Relaxed crystal structures

SiTe (R-3m), relaxed in r2SCAN+D4:
{"group": "R-3m", "cell": {"a": 3.86, "c": 24.2}, "sites": [["Si", "6c", 0, 0, 0.3648], ["Te", "6c", 0, 0, 0.0923]]}

YSiTe (P4/nmm), relaxed in r2SCAN+D4:
{"group": "P4/nmm", "origin": 2, "cell": {"a": 3.939, "c": 9.465}, "sites": [["Si", "2a", 0.75, 0.25, 0], ["Y", "2c", 0.25, 0.25, 0.2523], ["Te", "2c", 0.25, 0.25, 0.6251]]}

SiTe (R3m), relaxed in optB88-vdW:
{"group": "R3m", "cell": {"a": 4.13, "c": 10.7}, "sites": [["Si", "3a", 0, 0, 0.473], ["Te", "3a", 0, 0, 0.0065]]}

ThSiTe (P4/nmm), relaxed in r2SCAN+D4:
{"group": "P4/nmm", "origin": 2, "cell": {"a": 4.151, "c": 9.333}, "sites": [["Si", "2a", 0.75, 0.25, 0], ["Th", "2c", 0.25, 0.25, 0.2459], ["Te", "2c", 0.25, 0.25, 0.624]]}

Zr4Si3Te5 (P-42m), relaxed in r2SCAN+D4:
{"group": "P-42m", "cell": {"a": 5.354, "c": 10.055}, "sites": [["Te", "1a", 0, 0, 0], ["Si", "1d", 0.5, 0.5, 0], ["Si", "2e", 0.5, 0, 0], ["Zr", "4n", 0.2633, 0.2633, 0.2103], ["Te", "4n", 0.2444, 0.2444, 0.6572]]}

RhSiTe (P-3m1), relaxed in r2SCAN+D4:
{"group": "P-3m1", "cell": {"a": 3.545, "c": 11.324}, "sites": [["Si", "2c", 0, 0, 0.104], ["Rh", "2d", "1/3", "2/3", 0.2042], ["Te", "2d", "2/3", "1/3", 0.3651]]}

Ge3Si2Te5 (Cm), relaxed in r2SCAN+D4:
{"group": "Cm", "cell": {"a": 31.923, "b": 4.14, "c": 4.378, "beta": 109.77}, "sites": [["Te", "2a", 0, 0, 0], ["Te", "2a", 0.1983, 0, -0.4086], ["Te", "2a", 0.3951, 0, 0.1763], ["Te", "2a", 0.5963, 0, -0.1995], ["Te", "2a", 0.7962, 0, 0.4006], ["Si", "2a", 0.0903, 0, 0.198], ["Si", "2a", 0.2894, 0, 0.7948], ["Ge", "2a", 0.4893, 0, 0.3974], ["Ge", "2a", 0.6899, 0, -0.0032], ["Ge", "2a", 0.8892, 0, 0.5894]]}

Rh2SiTe2 (P-3m1), relaxed in r2SCAN:
{"group": "P-3m1", "cell": {"a": 3.855, "c": 8.202}, "sites": [["Si", "1a", 0, 0, 0], ["Rh", "2d", "1/3", "2/3", 0.1129], ["Te", "2d", "2/3", "1/3", 0.3059]]}

Ge3Si2Te5 (Cm), relaxed in r2SCAN+D4:
{"group": "Cm", "cell": {"a": 7.688, "b": 4.138, "c": 17.155, "beta": 95.73}, "sites": [["Te", "2a", 0, 0, 0], ["Te", "2a", 0.201, 0, 0.6023], ["Te", "2a", 0.4049, 0, 0.205], ["Te", "2a", 0.6044, 0, 0.8075], ["Te", "2a", 0.8065, 0, 0.4098], ["Si", "2a", 0.2474, 0, 0.897], ["Si", "2a", 0.449, 0, 0.4993], ["Ge", "2a", 0.6515, 0, 0.0944], ["Ge", "2a", 0.8522, 0, 0.6967], ["Ge", "2a", 0.0555, 0, 0.2989]]}

Ge3Si2Te5 (Cm), relaxed in r2SCAN:
{"group": "Cm", "cell": {"a": 7.613, "b": 4.143, "c": 17.16, "beta": 96.09}, "sites": [["Te", "2a", 0, 0, 0], ["Te", "2a", 0.2008, 0, 0.6021], ["Te", "2a", 0.4046, 0, 0.2048], ["Te", "2a", 0.6041, 0, 0.8071], ["Te", "2a", 0.8061, 0, 0.4093], ["Si", "2a", 0.2503, 0, 0.8972], ["Si", "2a", 0.4517, 0, 0.4994], ["Ge", "2a", 0.6549, 0, 0.0949], ["Ge", "2a", 0.8552, 0, 0.697], ["Ge", "2a", 0.0586, 0, 0.2991]]}
